Relaxed structures: Fm-3m AgBr(100) on P-3m1 BaMg2Bi2(0001)

6 cells of AgBr(100) on 5 of BaMg2Bi2(0001), with [01-1] along [1-100]; the film is strained by +3.7% and −0.2% in the plane and −1.4% along its normal. The learned potential PET-MAD placed the film on the substrate, for up to three pairs of terminations. DFT then relaxed up to 6 Å on each side of the interface, with the rest of the substrate held and the rest of the film rigid, and the same atoms of each slab alone.

The interface (48 Ag, 15 Ba, 30 Bi, 48 Br and 30 Mg atoms), relaxed in r2SCAN+rVV10:
171
Lattice="0 8.4186 0 -12.1512 -4.2093 0 0 0 60.48" pbc="T T F"
Mg -9.724 -2.804 7.861
Mg -7.294 1.406 7.861
Mg -2.433 1.406 7.861
Mg -4.864 5.615 7.861
Mg -0.003 5.615 7.861
Bi -7.291 -1.402 8.414
Bi -9.722 2.807 8.414
Bi -4.861 2.807 8.414
Bi -0.001 2.807 8.414
Bi -2.431 7.017 8.414
Ba -12.149 -4.205 10.714
Ba -9.718 0.004 10.714
Ba -4.858 0.004 10.714
Ba -7.288 4.213 10.714
Ba -2.428 4.213 10.714
Bi -9.721 -2.806 12.917
Bi -7.291 1.403 12.917
Bi -2.43 1.403 12.917
Bi -4.861 5.612 12.917
Bi 0 5.612 12.917
Mg -7.291 -1.403 13.849
Mg -9.721 2.806 13.849
Mg -4.861 2.806 13.849
Mg 0 2.806 13.849
Mg -2.43 7.016 13.849
Mg -9.721 -2.806 15.863
Mg -7.291 1.403 15.863
Mg -2.43 1.403 15.863
Mg -4.861 5.612 15.863
Mg 0 5.612 15.863
Bi -7.291 -1.403 16.795
Bi -9.721 2.806 16.795
Bi -4.861 2.806 16.795
Bi 0 2.806 16.795
Bi -2.43 7.016 16.795
Ba -9.721 0 18.98
Ba -4.861 0 18.98
Ba 0 0 18.98
Ba -7.291 4.209 18.98
Ba -2.43 4.209 18.98
Bi -9.721 -2.806 21.165
Bi -7.291 1.403 21.165
Bi -2.43 1.403 21.165
Bi -4.861 5.612 21.165
Bi 0 5.612 21.165
Mg -7.291 -1.403 22.097
Mg -9.721 2.806 22.097
Mg -4.861 2.806 22.097
Mg 0 2.806 22.097
Mg -2.43 7.016 22.097
Mg -9.721 -2.806 24.112
Mg -7.291 1.403 24.112
Mg -2.43 1.403 24.112
Mg -4.861 5.612 24.112
Mg 0 5.612 24.112
Bi -7.291 -1.403 25.043
Bi -9.721 2.806 25.043
Bi -4.861 2.806 25.043
Bi 0 2.806 25.043
Bi -2.43 7.016 25.043
Ba -9.723 -0.016 27.187
Ba -7.29 4.196 27.187
Ba -2.436 4.159 27.227
Ba -4.844 0.039 27.274
Ba -0.021 0.04 27.272
Bi -4.831 5.61 29.286
Bi -0.038 5.606 29.277
Bi -9.62 -2.81 29.366
Bi -7.396 1.403 29.361
Bi -2.442 1.453 29.833
Mg -7.18 -1.363 30.24
Mg -9.842 2.84 30.234
Mg -2.433 6.973 30.298
Mg -11.907 -1.301 30.398
Mg -5.123 2.92 30.422
Ag -8.311 1.123 32.108
Ag -8.694 5.292 32.11
Ag -4.498 5.419 32.1
Ag -0.386 5.37 32.083
Ag -3.911 1.289 32.485
Ag -0.954 1.319 32.494
Br -10.708 -0.99 32.745
Br -6.374 3.302 32.738
Br -6.625 -1.087 32.767
Br -10.403 3.063 32.766
Br -2.411 7.277 32.918
Br -2.458 3.735 33.025
Br -4.441 1.128 35.335
Br -0.456 1.116 35.371
Br -8.459 1.108 35.468
Br -8.582 5.315 35.456
Ag -10.537 -0.974 35.577
Ag -6.532 -0.95 35.601
Ag -6.495 3.235 35.574
Ag -10.518 3.261 35.599
Br -4.59 5.416 35.597
Br -0.299 5.401 35.6
Ag -2.443 3.299 35.675
Ag -2.449 7.371 35.676
Br -10.544 -0.962 38.368
Br -6.494 -0.962 38.368
Ag -8.519 1.143 38.368
Ag -4.468 1.143 38.368
Ag -0.418 1.143 38.368
Br -10.544 3.247 38.368
Br -6.494 3.247 38.368
Br -2.443 3.247 38.368
Ag -8.519 5.352 38.368
Ag -4.468 5.352 38.368
Ag -0.418 5.352 38.368
Br -2.443 7.457 38.368
Ag -10.544 -0.962 41.197
Ag -6.494 -0.962 41.197
Br -8.519 1.143 41.197
Br -4.468 1.143 41.197
Br -0.418 1.143 41.197
Ag -10.544 3.247 41.197
Ag -6.494 3.247 41.197
Ag -2.443 3.247 41.197
Br -8.519 5.352 41.197
Br -4.468 5.352 41.197
Br -0.418 5.352 41.197
Ag -2.443 7.457 41.197
Br -10.544 -0.962 44.026
Br -6.494 -0.962 44.026
Ag -8.519 1.143 44.026
Ag -4.468 1.143 44.026
Ag -0.418 1.143 44.026
Br -10.544 3.247 44.026
Br -6.494 3.247 44.026
Br -2.443 3.247 44.026
Ag -8.519 5.352 44.026
Ag -4.468 5.352 44.026
Ag -0.418 5.352 44.026
Br -2.443 7.457 44.026
Ag -10.544 -0.962 46.855
Ag -6.494 -0.962 46.855
Br -8.519 1.143 46.855
Br -4.468 1.143 46.855
Br -0.418 1.143 46.855
Ag -10.544 3.247 46.855
Ag -6.494 3.247 46.855
Ag -2.443 3.247 46.855
Br -8.519 5.352 46.855
Br -4.468 5.352 46.855
Br -0.418 5.352 46.855
Ag -2.443 7.457 46.855
Br -10.537 -0.95 49.632
Br -6.487 -0.95 49.632
Br -10.537 3.26 49.632
Br -6.487 3.26 49.632
Br -2.437 3.26 49.632
Br -2.437 7.469 49.632
Ag -8.507 1.155 49.808
Ag -4.456 1.155 49.808
Ag -0.406 1.155 49.808
Ag -8.507 5.364 49.808
Ag -4.456 5.364 49.808
Ag -0.406 5.364 49.808
Ag -10.541 -0.947 52.385
Ag -6.49 -0.947 52.385
Ag -10.541 3.262 52.385
Ag -6.49 3.262 52.385
Ag -2.44 3.263 52.385
Ag -2.44 7.472 52.385
Br -8.52 1.159 52.635
Br -4.469 1.159 52.635
Br -0.419 1.159 52.635
Br -8.52 5.368 52.635
Br -4.469 5.368 52.635
Br -0.419 5.368 52.635

The strained slab of Fm-3m AgBr(100) alone (48 Ag and 48 Br atoms), relaxed in r2SCAN+rVV10:
96
Lattice="0 8.4186 0 -12.1512 -4.2093 0 0 0 33.6" pbc="T T F"
Br -2.87 -0.05 6.745
Br -10.878 -1.584 6.766
Br -7.021 -1.178 6.776
Br -10.887 2.615 6.764
Br -7.035 3.017 6.775
Br -2.895 4.152 6.752
Ag -9.215 0.526 7.235
Ag -5.39 0.855 7.322
Ag -1.306 2.07 7.32
Ag -9.24 4.722 7.252
Ag -5.423 5.051 7.348
Ag -1.314 6.258 7.316
Ag -10.633 -0.854 9.58
Ag -2.543 -0.732 9.621
Ag -10.639 3.349 9.59
Ag -2.544 3.476 9.63
Ag -6.617 -0.693 9.663
Ag -6.627 3.506 9.671
Br -8.599 -2.897 9.826
Br -0.484 1.105 9.82
Br -8.604 1.31 9.829
Br -4.549 1.601 9.818
Br -0.485 5.313 9.821
Br -4.545 5.814 9.82
Ag -8.636 -2.893 12.596
Br -10.661 -0.788 12.596
Br -6.611 -0.788 12.596
Br -2.56 -0.788 12.596
Ag -8.636 1.317 12.596
Ag -4.586 1.317 12.596
Ag -0.535 1.317 12.596
Br -10.661 3.421 12.596
Br -6.611 3.421 12.596
Br -2.56 3.421 12.596
Ag -4.586 5.526 12.596
Ag -0.535 5.526 12.596
Br -8.636 -2.893 15.425
Ag -10.661 -0.788 15.425
Ag -6.611 -0.788 15.425
Ag -2.56 -0.788 15.425
Br -8.636 1.317 15.425
Br -4.586 1.317 15.425
Br -0.535 1.317 15.425
Ag -10.661 3.421 15.425
Ag -6.611 3.421 15.425
Ag -2.56 3.421 15.425
Br -4.586 5.526 15.425
Br -0.535 5.526 15.425
Ag -8.636 -2.893 18.254
Br -10.661 -0.788 18.254
Br -6.611 -0.788 18.254
Br -2.56 -0.788 18.254
Ag -8.636 1.317 18.254
Ag -4.586 1.317 18.254
Ag -0.535 1.317 18.254
Br -10.661 3.421 18.254
Br -6.611 3.421 18.254
Br -2.56 3.421 18.254
Ag -4.586 5.526 18.254
Ag -0.535 5.526 18.254
Br -8.636 -2.893 21.082
Ag -10.661 -0.788 21.082
Ag -6.611 -0.788 21.082
Ag -2.56 -0.788 21.082
Br -8.636 1.317 21.082
Br -4.586 1.317 21.082
Br -0.535 1.317 21.082
Ag -10.661 3.421 21.082
Ag -6.611 3.421 21.082
Ag -2.56 3.421 21.082
Br -4.586 5.526 21.082
Br -0.535 5.526 21.082
Br -10.655 -0.776 23.859
Br -6.604 -0.776 23.859
Br -2.554 -0.776 23.859
Br -10.655 3.434 23.859
Br -6.604 3.434 23.859
Br -2.554 3.434 23.859
Ag -8.624 -2.88 24.036
Ag -8.624 1.329 24.036
Ag -4.573 1.329 24.036
Ag -0.523 1.329 24.036
Ag -4.573 5.538 24.036
Ag -0.523 5.538 24.036
Ag -10.658 -0.773 26.613
Ag -6.607 -0.773 26.613
Ag -2.557 -0.773 26.613
Ag -10.658 3.437 26.613
Ag -6.607 3.437 26.613
Ag -2.557 3.437 26.613
Br -8.637 -2.877 26.863
Br -8.637 1.333 26.863
Br -4.587 1.333 26.863
Br -0.536 1.333 26.863
Br -4.587 5.542 26.863
Br -0.536 5.542 26.863
